Relaxed structures: Fm-3m Pt(100) on Fm-3m LaMg3(100)

18 cells of Pt(100) on 5 of LaMg3(100), with [010] along [01-3]; the film is strained by +0.0% and +0.0% in the plane and +0.0% along its normal. The learned potential PET-MAD placed the film on the substrate, for up to three pairs of terminations. DFT then relaxed up to 6 Å on each side of the interface, with the rest of the substrate held and the rest of the film rigid, and the same atoms of each slab alone.

The interface (La20Mg60Pt108), relaxed in r2SCAN+rVV10:
188
Lattice="5.2818 10.5636 0 -10.5636 5.2818 0 0 0 38.4" pbc="T T F"
La -10.557 5.279 6.87
La -5.276 5.279 6.87
La 0.006 5.279 6.87
La -5.276 10.561 6.87
La 0.006 10.561 6.87
Mg -2.644 2.638 7.141
Mg -7.926 7.92 7.141
Mg -2.644 7.92 7.141
Mg 2.638 7.919 7.141
Mg -2.644 13.201 7.141
Mg -0.003 2.638 8.797
Mg -7.912 5.282 8.798
Mg -2.63 5.282 8.798
Mg -5.285 7.92 8.797
Mg -0.003 7.92 8.797
Mg -7.912 10.564 8.798
Mg -2.63 10.564 8.798
Mg 2.652 10.564 8.798
Mg -5.285 13.202 8.797
Mg -0.003 13.202 8.797
Mg -10.56 5.279 10.62
Mg -5.278 5.279 10.62
Mg 0.004 5.279 10.62
Mg -5.278 10.561 10.62
Mg 0.004 10.561 10.62
La -2.646 2.643 10.669
La -7.928 7.924 10.669
La -2.646 7.924 10.669
La 2.636 7.924 10.669
La -2.646 13.206 10.669
Mg -5.282 2.641 12.476
Mg 0 2.641 12.476
Mg -7.923 5.282 12.476
Mg -2.641 5.282 12.476
Mg 2.641 5.282 12.476
Mg -5.282 7.923 12.476
Mg 0 7.923 12.476
Mg -2.641 10.564 12.476
Mg 2.641 10.564 12.476
Mg -5.282 13.204 12.476
La 0 0 14.344
Mg -2.641 2.641 14.344
La -5.282 5.282 14.344
La 0 5.282 14.344
Mg -7.923 7.923 14.344
Mg -2.641 7.923 14.344
Mg 2.641 7.923 14.344
La -5.282 10.564 14.344
La 0 10.564 14.344
Mg -2.641 13.204 14.344
Mg -2.665 5.565 16.104
Mg 0.288 2.587 16.212
Mg -0.307 13.198 16.18
Mg 2.707 10.268 16.259
Mg -7.904 5.34 16.491
Mg 2.657 5.552 16.608
Mg 0.213 7.889 16.571
Mg -5.492 8.071 16.741
Mg -2.757 10.561 16.699
Mg -5.082 13.094 16.764
La -2.682 2.722 17.567
Mg -0.242 5.098 17.557
Mg -5.176 5.184 17.619
Mg 0.165 10.606 17.71
Mg 0.056 0.14 17.834
La -2.633 7.476 18.972
La -8.537 8.401 19.278
Mg -6.223 10.63 19.314
La -1.57 13.034 19.403
La 3.011 8.88 19.532
Mg -8.17 5.41 19.939
Mg 0.996 6.064 19.946
Mg -3.389 10.318 19.947
Mg -5.515 6.816 19.963
Mg -4.59 13.068 20.026
Mg -0.821 1.96 20.054
Mg -1.631 4.778 20.105
Mg -0.085 8.824 20.07
Mg 1.565 11.744 20.137
Mg -4.338 4.101 20.156
Pt -7.822 10.223 21.521
Pt -0.896 6.753 21.649
Pt -4.449 8.51 21.575
Pt -2.595 3.042 21.733
Pt 0.168 3.974 21.677
Pt -6.233 4.905 21.717
Pt -3.508 5.957 21.66
Pt -7.142 7.578 21.698
Pt -5.288 11.105 21.7
Pt -9.666 6.586 21.779
Pt 1.762 7.609 21.794
Pt -1.849 9.327 21.805
Pt 3.505 10.945 21.808
Pt -2.649 11.972 21.784
Pt -0.056 12.833 21.837
Pt -6.188 13.705 21.928
Pt -3.552 14.534 21.893
Pt 0.845 10.19 21.983
Pt -4.388 4.073 23.743
Pt -1.757 4.921 23.69
Pt 0.871 5.758 23.724
Pt -5.289 6.693 23.715
Pt -6.188 9.3 23.706
Pt -0.862 2.285 23.777
Pt -7.906 5.799 23.813
Pt -2.684 7.548 23.765
Pt -8.792 8.441 23.771
Pt -0.054 8.378 23.83
Pt -3.587 10.164 23.796
Pt -0.939 11.066 23.842
Pt -7.073 11.894 23.79
Pt -1.761 13.716 23.844
Pt 2.618 9.288 23.896
Pt 1.771 11.979 23.85
Pt -4.413 12.78 23.86
Pt -5.288 15.477 23.853
Pt -2.641 3.181 25.741
Pt -0.019 4.036 25.744
Pt -3.532 5.789 25.734
Pt -0.912 6.636 25.743
Pt -7.047 7.553 25.748
Pt -7.946 10.169 25.743
Pt -6.15 4.928 25.756
Pt -9.687 6.686 25.765
Pt 1.726 7.508 25.767
Pt -4.438 8.405 25.751
Pt -1.8 9.283 25.77
Pt 0.848 10.182 25.78
Pt -5.318 11.032 25.768
Pt 3.516 11.091 25.786
Pt -2.659 11.932 25.788
Pt -0.001 12.848 25.766
Pt -6.182 13.692 25.785
Pt -3.524 14.595 25.778
Pt -0.897 2.262 27.708
Pt -4.419 4.022 27.708
Pt -1.778 4.902 27.708
Pt -7.94 5.783 27.708
Pt 0.863 5.783 27.708
Pt -5.299 6.663 27.708
Pt -2.658 7.543 27.708
Pt -8.82 8.424 27.708
Pt -0.017 8.424 27.708
Pt -6.179 9.304 27.708
Pt 2.624 9.304 27.708
Pt -3.538 10.184 27.708
Pt -0.898 11.065 27.708
Pt -7.06 11.945 27.708
Pt 1.743 11.945 27.708
Pt -4.419 12.825 27.708
Pt -1.778 13.705 27.708
Pt -5.299 15.466 27.708
Pt -2.658 3.141 29.668
Pt -0.017 4.021 29.668
Pt -6.179 4.902 29.668
Pt -3.538 5.782 29.668
Pt -9.7 6.662 29.668
Pt -0.897 6.662 29.668
Pt -7.059 7.543 29.668
Pt 1.744 7.543 29.668
Pt -4.418 8.423 29.668
Pt -1.777 9.303 29.668
Pt -7.939 10.184 29.668
Pt 0.864 10.184 29.668
Pt -5.299 11.064 29.668
Pt 3.505 11.064 29.668
Pt -2.658 11.944 29.668
Pt -0.017 12.824 29.668
Pt -6.179 13.705 29.668
Pt -3.538 14.585 29.668
Pt -0.898 2.263 31.579
Pt -4.419 4.024 31.579
Pt -1.778 4.904 31.579
Pt -7.94 5.784 31.579
Pt 0.863 5.784 31.579
Pt -5.3 6.664 31.579
Pt -2.659 7.545 31.579
Pt -8.821 8.425 31.579
Pt -0.018 8.425 31.579
Pt -6.18 9.305 31.579
Pt 2.623 9.305 31.579
Pt -3.539 10.186 31.579
Pt -0.898 11.066 31.579
Pt -7.06 11.946 31.579
Pt 1.743 11.946 31.579
Pt -4.419 12.826 31.579
Pt -1.778 13.707 31.579
Pt -5.3 15.467 31.579

The strained slab of Fm-3m Pt(100) alone (Pt108), relaxed in r2SCAN+rVV10:
108
Lattice="5.2818 10.5636 0 -10.5636 5.2818 0 0 0 23.04" pbc="T T F"
Pt -2.671 3.138 6.692
Pt -0.03 4.018 6.691
Pt -6.192 4.898 6.692
Pt -3.551 5.779 6.692
Pt -9.713 6.659 6.692
Pt -0.91 6.659 6.691
Pt -7.072 7.539 6.692
Pt 1.731 7.539 6.691
Pt -4.431 8.42 6.692
Pt -1.79 9.3 6.692
Pt -7.952 10.18 6.691
Pt 0.851 10.18 6.692
Pt -5.311 11.06 6.691
Pt 3.492 11.061 6.692
Pt -2.67 11.941 6.691
Pt -0.03 12.821 6.692
Pt -6.192 13.701 6.691
Pt -3.551 14.582 6.692
Pt -0.91 2.257 8.604
Pt -4.431 4.017 8.604
Pt -1.79 4.898 8.603
Pt -7.952 5.778 8.604
Pt 0.851 5.778 8.603
Pt -5.312 6.658 8.604
Pt -2.671 7.539 8.604
Pt -8.833 8.419 8.604
Pt -0.03 8.419 8.603
Pt -6.192 9.299 8.604
Pt 2.611 9.299 8.603
Pt -3.551 10.18 8.604
Pt -0.91 11.06 8.604
Pt -7.072 11.94 8.603
Pt 1.731 11.94 8.604
Pt -4.431 12.82 8.603
Pt -1.79 13.701 8.603
Pt -5.311 15.461 8.603
Pt -2.671 3.136 10.548
Pt -0.03 4.017 10.548
Pt -6.192 4.897 10.548
Pt -3.551 5.777 10.548
Pt -9.713 6.658 10.548
Pt -0.91 6.658 10.548
Pt -7.072 7.538 10.548
Pt 1.731 7.538 10.548
Pt -4.431 8.418 10.548
Pt -1.79 9.299 10.548
Pt -7.952 10.179 10.548
Pt 0.851 10.179 10.548
Pt -5.312 11.059 10.548
Pt 3.492 11.059 10.548
Pt -2.671 11.939 10.548
Pt -0.03 12.82 10.548
Pt -6.192 13.7 10.548
Pt -3.551 14.58 10.548
Pt -0.91 2.256 12.497
Pt -4.431 4.016 12.497
Pt -1.79 4.897 12.497
Pt -7.952 5.777 12.497
Pt 0.851 5.777 12.497
Pt -5.311 6.657 12.497
Pt -2.671 7.537 12.497
Pt -8.833 8.418 12.497
Pt -0.03 8.418 12.497
Pt -6.192 9.298 12.497
Pt 2.611 9.298 12.497
Pt -3.551 10.178 12.497
Pt -0.91 11.059 12.497
Pt -7.072 11.939 12.497
Pt 1.731 11.939 12.497
Pt -4.431 12.819 12.497
Pt -1.79 13.7 12.497
Pt -5.311 15.46 12.497
Pt -2.67 3.135 14.457
Pt -0.029 4.016 14.457
Pt -6.191 4.896 14.457
Pt -3.55 5.776 14.457
Pt -9.713 6.657 14.457
Pt -0.91 6.657 14.457
Pt -7.072 7.537 14.457
Pt 1.731 7.537 14.457
Pt -4.431 8.417 14.457
Pt -1.79 9.297 14.457
Pt -7.952 10.178 14.457
Pt 0.851 10.178 14.457
Pt -5.311 11.058 14.457
Pt 3.492 11.058 14.457
Pt -2.67 11.938 14.457
Pt -0.029 12.819 14.457
Pt -6.191 13.699 14.457
Pt -3.55 14.579 14.457
Pt -0.911 2.257 16.369
Pt -4.432 4.018 16.369
Pt -1.791 4.898 16.369
Pt -7.953 5.778 16.369
Pt 0.85 5.778 16.369
Pt -5.312 6.659 16.369
Pt -2.671 7.539 16.369
Pt -8.833 8.419 16.369
Pt -0.03 8.419 16.369
Pt -6.192 9.299 16.369
Pt 2.611 9.299 16.369
Pt -3.551 10.18 16.369
Pt -0.91 11.06 16.369
Pt -7.073 11.94 16.369
Pt 1.73 11.94 16.369
Pt -4.432 12.821 16.369
Pt -1.791 13.701 16.369
Pt -5.312 15.461 16.369

The interface (La20Mg60Pt108), relaxed in r2SCAN+rVV10:
188
Lattice="5.2818 10.5636 0 -10.5636 5.2818 0 0 0 38.4" pbc="T T F"
Mg -0.004 2.636 6.674
Mg -7.92 5.278 6.673
Mg -2.638 5.278 6.673
Mg -5.285 7.918 6.674
Mg -0.004 7.918 6.674
Mg -7.92 10.56 6.673
Mg -2.638 10.56 6.673
Mg 2.643 10.56 6.673
Mg -5.285 13.199 6.674
Mg -0.004 13.199 6.674
La -2.641 2.641 8.643
Mg -5.282 5.276 8.616
Mg 0 5.276 8.616
La -7.923 7.923 8.643
La -2.641 7.923 8.643
La 2.641 7.923 8.643
Mg -5.282 10.558 8.616
Mg 0 10.558 8.616
La -2.641 13.205 8.643
Mg -5.282 15.84 8.616
Mg -5.278 2.641 10.484
Mg 0.003 2.64 10.484
Mg -7.918 5.283 10.484
Mg -2.636 5.283 10.484
Mg -5.278 7.922 10.484
Mg 0.004 7.922 10.484
Mg -7.918 10.565 10.484
Mg -2.636 10.565 10.484
Mg 2.646 10.565 10.484
Mg -5.278 13.204 10.484
La 0 0 12.301
Mg -2.641 2.641 12.301
La -5.282 5.282 12.301
La 0 5.282 12.301
Mg -7.923 7.923 12.301
Mg -2.641 7.923 12.301
Mg 2.641 7.923 12.301
La -5.282 10.564 12.301
La 0 10.564 12.301
Mg -2.641 13.204 12.301
Mg -5.282 2.641 14.168
Mg 0 2.641 14.168
Mg -7.923 5.282 14.168
Mg -2.641 5.282 14.168
Mg 2.641 5.282 14.168
Mg -5.282 7.923 14.168
Mg 0 7.923 14.168
Mg -2.641 10.564 14.168
Mg 2.641 10.564 14.168
Mg -5.282 13.204 14.168
Mg -5.215 5.334 15.939
Mg -5.348 10.534 15.935
La -7.983 7.94 16.016
Mg -5.216 15.786 16.031
La -2.682 2.664 16.104
Mg -0.082 5.21 16.061
La -2.618 7.88 16.081
La 2.645 8.001 16.073
Mg -0.011 10.594 16.091
La -2.65 13.127 16.065
Mg -7.653 5.294 17.644
Mg 2.545 5.347 17.741
Mg 0.056 7.846 17.863
Mg -5.3 8.055 17.891
Mg -2.95 10.434 17.937
Mg -5.329 12.926 17.9
Mg -5.389 2.903 18.022
Mg 2.87 10.644 17.986
Mg -0.098 2.339 18.143
Mg -2.892 5.316 18.104
Mg -7.995 7.919 19.576
Mg -2.881 2.813 19.904
La -0.13 5.077 19.898
Mg -2.414 7.826 19.851
Mg 2.858 8.294 19.898
La 0.006 10.553 19.902
La -4.556 15.418 19.972
Mg -3.04 12.485 20.125
La -5.503 5.78 20.318
La -6.078 10.583 20.343
Pt 0.25 2.302 20.85
Pt -2.633 5.385 21.498
Pt 2.001 4.307 21.664
Pt -6.221 8.12 21.715
Pt -5.24 13.227 21.74
Pt -8.191 6.293 21.867
Pt -0.903 8.798 21.936
Pt 1.766 9.562 21.949
Pt 1.045 12.191 21.933
Pt 4.217 10.627 21.977
Pt -2.471 14.178 21.988
Pt 2.707 6.98 22.102
Pt -3.552 7.968 22.104
Pt -4.084 10.679 22.122
Pt -1.58 11.535 22.066
Pt -1.861 2.823 22.223
Pt -5.044 4.106 22.212
Pt 0.065 6.293 22.245
Pt 0.153 1.871 23.843
Pt -4.319 15.12 23.817
Pt -4.348 6.182 23.942
Pt -0.782 4.476 24.026
Pt -6.904 5.364 23.983
Pt -1.763 7.063 24.017
Pt -7.826 8.034 23.953
Pt 3.65 8.834 23.961
Pt -6.043 11.486 23.967
Pt -3.469 12.491 24.015
Pt 1.863 5.34 24.122
Pt 0.963 8.031 24.112
Pt -5.197 8.906 24.054
Pt -2.506 9.723 24.081
Pt 0.099 10.597 24.061
Pt 2.697 11.498 24.085
Pt -0.814 13.209 24.125
Pt -3.389 3.613 24.181
Pt -8.723 6.237 25.93
Pt 4.535 10.631 25.924
Pt -1.61 2.691 25.996
Pt 0.983 3.556 25.984
Pt -5.227 4.493 25.997
Pt -2.557 5.363 26.043
Pt 0.081 6.229 26.001
Pt -6.094 7.112 25.977
Pt 2.774 7.119 25.997
Pt -3.458 7.975 25.987
Pt -0.806 8.864 26.032
Pt -6.947 9.742 26
Pt 1.885 9.746 26.015
Pt -4.321 10.66 25.983
Pt -1.697 11.516 26.02
Pt 0.97 12.384 26.047
Pt -5.188 13.312 25.981
Pt -2.598 14.193 25.978
Pt 0.089 1.831 27.947
Pt -3.432 3.591 27.947
Pt -0.791 4.471 27.947
Pt -6.953 5.352 27.947
Pt 1.85 5.352 27.947
Pt -4.312 6.232 27.947
Pt -1.671 7.112 27.947
Pt -7.833 7.993 27.947
Pt 0.97 7.993 27.947
Pt -5.193 8.873 27.947
Pt 3.611 8.873 27.947
Pt -2.552 9.753 27.947
Pt 0.089 10.633 27.947
Pt -6.073 11.514 27.947
Pt 2.73 11.514 27.947
Pt -3.432 12.394 27.947
Pt -0.791 13.274 27.947
Pt -4.312 15.035 27.947
Pt -1.671 2.71 29.907
Pt 0.97 3.59 29.907
Pt -5.192 4.471 29.907
Pt -2.551 5.351 29.907
Pt -8.713 6.231 29.907
Pt 0.09 6.231 29.907
Pt -6.072 7.112 29.907
Pt 2.731 7.112 29.907
Pt -3.431 7.992 29.907
Pt -0.79 8.872 29.907
Pt -6.953 9.753 29.907
Pt 1.85 9.753 29.907
Pt -4.312 10.633 29.907
Pt 4.491 10.633 29.907
Pt -1.671 11.513 29.907
Pt 0.97 12.393 29.907
Pt -5.192 13.274 29.907
Pt -2.551 14.154 29.907
Pt 0.089 1.832 31.819
Pt -3.432 3.592 31.819
Pt -0.792 4.473 31.819
Pt -6.954 5.353 31.819
Pt 1.849 5.353 31.819
Pt -4.313 6.233 31.819
Pt -1.672 7.114 31.819
Pt -7.834 7.994 31.819
Pt 0.969 7.994 31.819
Pt -5.193 8.874 31.819
Pt 3.61 8.874 31.819
Pt -2.552 9.755 31.819
Pt 0.089 10.635 31.819
Pt -6.073 11.515 31.819
Pt 2.73 11.515 31.819
Pt -3.432 12.396 31.819
Pt -0.792 13.276 31.819
Pt -4.313 15.036 31.819
